Relaxed surfaces of CuAlSi2O6 (C2/c)

Miller indices refer to the conventional cell with roughly a = 9.5 Å, b = 8.5 Å, c = 5.2 Å, beta = 110.0°. A slab's termination, or an adsorbate's site, needn't be the most stable one. Unless it was free, the lattice is the bulk crystal's, which may come from another functional.

A (110) slab (4 Al, 4 Cu, 24 O and 8 Si atoms), relaxed in r2SCAN with the first 20 atoms held:
40
Lattice="5.2597 0 0 1.5814 6.1628 0 0 0 26.0576" pbc="T T F"
Si 1.956 4.813 9.404
O 3.328 0.458 9.483
O 3.343 3.943 9.513
O 5.973 3.784 9.68
Cu 1.315 1.665 10.024
Si 4.586 3.721 10.554
O 1.955 5.907 10.632
Al 3.945 0.55 11.199
O 4.562 2.269 11.202
O 4.585 5.004 11.583
O 2.256 1.159 11.974
O 2.28 3.894 12.355
Al 2.896 5.612 12.359
O 4.886 0.256 12.926
Si 2.255 2.442 13.003
Cu 5.526 4.497 13.533
O 0.868 2.378 13.878
O 3.498 2.22 14.045
O 3.513 5.705 14.074
Si 4.885 1.35 14.153
O 0.322 0.629 5.73
O 6.108 3.486 6.025
Al 6.419 5.263 6.382
Si 0.543 1.976 6.615
O 4.829 5.864 6.911
Cu 3.961 4.122 7.373
O 4.343 2.088 7.485
O 1.736 1.726 7.761
Si 3.177 0.963 7.948
O 2.02 5.293 7.904
Si 3.668 5.201 15.609
O 4.82 0.874 15.656
O 5.109 4.438 15.797
O 2.502 4.075 16.073
Cu 2.887 2.045 16.183
O 2.016 0.303 16.643
Si 6.302 4.189 16.944
Al 0.426 0.901 17.175
O 0.738 2.679 17.532
O 6.523 5.536 17.827

A (110) slab with H2O added as an adsorbate (4 Al, 4 Cu, 2 H, 25 O and 8 Si atoms), relaxed in r2SCAN with the first 10 atoms held:
43
Lattice="5.2597 0 0 1.5814 6.1628 0 0 0 26.0576" pbc="T T F"
O 0.322 0.629 5.73
O 6.108 3.486 6.025
Al 6.419 5.263 6.382
Si 0.543 1.976 6.615
O 4.829 5.864 6.911
Cu 3.961 4.122 7.373
O 4.343 2.088 7.485
O 1.736 1.726 7.761
Si 3.177 0.963 7.948
O 2.02 5.293 7.904
Si 1.937 4.742 9.41
O 3.282 0.56 9.484
O 3.269 3.822 9.584
O 5.893 3.781 9.602
Cu 1.191 1.57 9.881
Si 4.567 3.676 10.562
O 1.914 5.874 10.606
Al 3.915 0.531 11.192
O 4.612 2.228 11.22
O 4.562 4.979 11.559
O 2.249 1.107 11.997
O 2.176 3.872 12.278
Al 2.886 5.565 12.356
O 4.891 0.246 12.945
Si 2.247 2.434 12.959
Cu 5.614 4.559 13.64
O 0.939 2.326 13.937
O 3.56 2.325 13.915
Si 4.878 1.395 14.128
O 3.47 5.488 14.077
Si 3.61 5.061 15.608
O 4.764 0.921 15.657
O 5.073 4.327 15.728
O 2.473 3.926 16.091
Cu 2.89 1.896 16.159
O 1.941 0.168 16.624
Si 6.242 4.07 16.874
Al 0.388 0.807 17.234
O 5.924 2.625 17.523
O 6.385 5.401 17.766
O 0.702 0.826 19.233
H 0.053 0.177 19.537
H 0.48 1.713 19.54

A (110) slab with NH3 added as an adsorbate (4 Al, 4 Cu, 3 H, 1 N, 24 O and 8 Si atoms), relaxed in r2SCAN with the first 10 atoms held:
44
Lattice="5.2597 0 0 1.5814 6.1628 0 0 0 26.0576" pbc="T T F"
O 0.322 0.629 5.73
O 6.108 3.486 6.025
Al 6.419 5.263 6.382
Si 0.543 1.976 6.615
O 4.829 5.864 6.911
Cu 3.961 4.122 7.373
O 4.343 2.088 7.485
O 1.736 1.726 7.761
Si 3.177 0.963 7.948
O 2.02 5.293 7.904
Si 1.924 4.734 9.405
O 3.286 0.565 9.485
O 3.238 3.787 9.586
O 5.873 3.779 9.583
Cu 1.225 1.575 9.924
Si 4.55 3.664 10.541
O 1.91 5.85 10.61
Al 3.926 0.532 11.193
O 4.62 2.226 11.221
O 4.542 4.984 11.518
O 2.24 1.122 12.003
O 2.198 3.872 12.393
Al 2.904 5.57 12.378
O 4.924 0.211 12.938
Si 2.227 2.407 13.037
Cu 5.478 4.373 13.44
O 3.525 2.248 13.978
O 0.87 2.296 13.968
Si 4.821 1.317 14.146
O 3.76 5.541 14.054
O 4.757 0.699 15.621
O 2.234 4.13 15.566
Si 3.596 5.032 15.567
O 4.836 4.03 15.977
Si 1.041 3.845 16.581
O 3.452 6.077 16.798
Al 0.356 0.778 17.116
O 1.229 2.392 17.246
Cu 2.936 1.824 17.814
O 6.454 4.975 17.818
H 1.873 4.687 18.44
N 4.55 1.294 18.623
H 4.943 2.065 19.151
H 4.278 0.571 19.279

A (110) slab with NH3 added as an adsorbate (4 Al, 4 Cu, 3 H, 1 N, 24 O and 8 Si atoms), relaxed in r2SCAN with the first 10 atoms held:
44
Lattice="5.2597 0 0 1.5814 6.1628 0 0 0 26.0576" pbc="T T F"
O 0.322 0.629 5.73
O 6.108 3.486 6.025
Al 6.419 5.263 6.382
Si 0.543 1.976 6.615
O 4.829 5.864 6.911
Cu 3.961 4.122 7.373
O 4.343 2.088 7.485
O 1.736 1.726 7.761
Si 3.177 0.963 7.948
O 2.02 5.293 7.904
Si 1.942 4.744 9.411
O 3.283 0.568 9.487
O 3.276 3.825 9.578
O 5.904 3.774 9.614
Cu 1.205 1.572 9.896
Si 4.567 3.677 10.561
O 1.922 5.877 10.602
Al 3.927 0.534 11.192
O 4.607 2.234 11.23
O 4.572 4.989 11.55
O 2.253 1.108 12.025
O 2.239 3.875 12.303
Al 2.906 5.574 12.385
O 4.913 0.235 12.933
Si 2.251 2.438 12.995
Cu 5.523 4.459 13.525
O 0.875 2.394 13.892
O 3.522 2.282 13.98
Si 4.855 1.392 14.101
O 3.59 5.474 14.114
O 4.898 0.78 15.57
Si 3.642 5.021 15.646
O 5.041 4.217 15.889
O 2.442 3.98 16.065
O 2.041 0.066 16.77
Si 1.045 4.023 16.877
Al 0.501 0.848 17.039
O 0.799 2.559 17.62
O 6.468 5.383 17.832
Cu 3.554 0.47 18.274
H 2.241 2.467 18.714
H 3.869 2.788 18.778
N 3.144 2.143 19.089
H 3.119 2.175 20.101

A (110) slab with NH3 added as an adsorbate (4 Al, 4 Cu, 3 H, 1 N, 24 O and 8 Si atoms), relaxed in r2SCAN with the first 10 atoms held:
44
Lattice="5.2597 0 0 1.5814 6.1628 0 0 0 26.0576" pbc="T T F"
O 0.322 0.629 5.73
O 6.108 3.486 6.025
Al 6.419 5.263 6.382
Si 0.543 1.976 6.615
O 4.829 5.864 6.911
Cu 3.961 4.122 7.373
O 4.343 2.088 7.485
O 1.736 1.726 7.761
Si 3.177 0.963 7.948
O 2.02 5.293 7.904
Si 1.937 4.743 9.412
O 3.284 0.564 9.484
O 3.269 3.82 9.584
O 5.895 3.777 9.606
Cu 1.176 1.555 9.864
Si 4.565 3.677 10.563
O 1.913 5.88 10.603
Al 3.92 0.527 11.19
O 4.605 2.231 11.232
O 4.565 4.987 11.55
O 2.244 1.109 12.001
O 2.188 3.888 12.281
Al 2.907 5.568 12.386
Si 2.231 2.446 12.945
O 4.915 0.234 12.961
Cu 5.552 4.517 13.652
O 3.536 2.321 13.909
O 0.903 2.362 13.914
Si 4.859 1.397 14.123
O 3.594 5.467 14.094
O 4.714 0.915 15.638
Si 3.614 5.066 15.659
O 5.032 4.289 15.935
Cu 2.679 1.861 15.954
O 2.43 3.948 15.992
O 1.843 0.184 16.647
Si 1.055 4.031 16.951
Al 5.47 0.83 17.25
O 0.908 2.545 17.581
O 6.539 5.324 17.872
H 3.202 1.905 18.126
N 4.003 1.45 18.575
H 3.645 0.617 19.029
H 4.364 2.1 19.263

A (110) slab with NH3 added as an adsorbate (4 Al, 4 Cu, 3 H, 1 N, 24 O and 8 Si atoms), relaxed in r2SCAN with the first 10 atoms held:
44
Lattice="5.2597 0 0 1.5814 6.1628 0 0 0 26.0576" pbc="T T F"
O 0.322 0.629 5.73
O 6.108 3.486 6.025
Al 6.419 5.263 6.382
Si 0.543 1.976 6.615
O 4.829 5.864 6.911
Cu 3.961 4.122 7.373
O 4.343 2.088 7.485
O 1.736 1.726 7.761
Si 3.177 0.963 7.948
O 2.02 5.293 7.904
Si 1.923 4.732 9.405
O 3.286 0.566 9.486
O 3.235 3.782 9.587
O 5.871 3.779 9.58
Cu 1.219 1.565 9.918
Si 4.549 3.661 10.54
O 1.91 5.846 10.611
Al 3.925 0.53 11.196
O 4.623 2.223 11.22
O 4.539 4.98 11.517
O 2.243 1.119 12.009
O 2.194 3.869 12.402
Al 2.907 5.567 12.381
O 4.925 0.209 12.935
Si 2.228 2.403 13.045
Cu 5.486 4.38 13.446
O 3.528 2.242 13.983
O 0.873 2.288 13.976
Si 4.824 1.309 14.149
O 3.761 5.535 14.059
O 4.764 0.677 15.617
O 2.243 4.117 15.579
Si 3.597 5.031 15.574
O 4.842 4.039 15.987
Si 1.043 3.843 16.59
O 3.454 6.073 16.809
Al 0.351 0.771 17.118
O 1.218 2.382 17.241
Cu 2.924 1.807 17.811
O 6.482 4.954 17.841
H 1.957 4.672 18.4
N 4.534 1.276 18.618
H 4.925 2.043 19.151
H 4.27 0.545 19.268

A (110) slab (4 Al, 4 Cu, 24 O and 8 Si atoms), relaxed in r2SCAN with the first 10 atoms held:
40
Lattice="5.2597 0 0 1.5814 6.1628 0 0 0 26.0576" pbc="T T F"
O 0.322 0.629 5.73
O 6.108 3.486 6.025
Al 6.419 5.263 6.382
Si 0.543 1.976 6.615
O 4.829 5.864 6.911
Cu 3.961 4.122 7.373
O 4.343 2.088 7.485
O 1.736 1.726 7.761
Si 3.177 0.963 7.948
O 2.02 5.293 7.904
Si 1.94 4.742 9.412
O 3.278 0.563 9.485
O 3.277 3.826 9.578
O 5.9 3.774 9.608
Cu 1.175 1.558 9.864
Si 4.568 3.676 10.564
O 1.914 5.882 10.6
Al 3.917 0.524 11.188
O 4.602 2.228 11.228
O 4.569 4.982 11.557
O 2.248 1.096 12.017
O 2.183 3.878 12.248
Al 2.901 5.556 12.38
Si 2.24 2.449 12.941
O 4.907 0.242 12.954
Cu 5.594 4.564 13.686
O 0.92 2.371 13.912
O 3.547 2.35 13.9
Si 4.866 1.427 14.096
O 3.52 5.41 14.105
O 4.738 0.944 15.616
Si 3.632 5.043 15.666
O 5.087 4.322 15.875
Cu 2.87 1.927 16.167
O 2.48 3.929 16.169
O 1.933 0.207 16.606
Si 6.274 4.083 17.015
Al 0.36 0.843 17.143
O 0.702 2.582 17.612
O 6.474 5.483 17.818
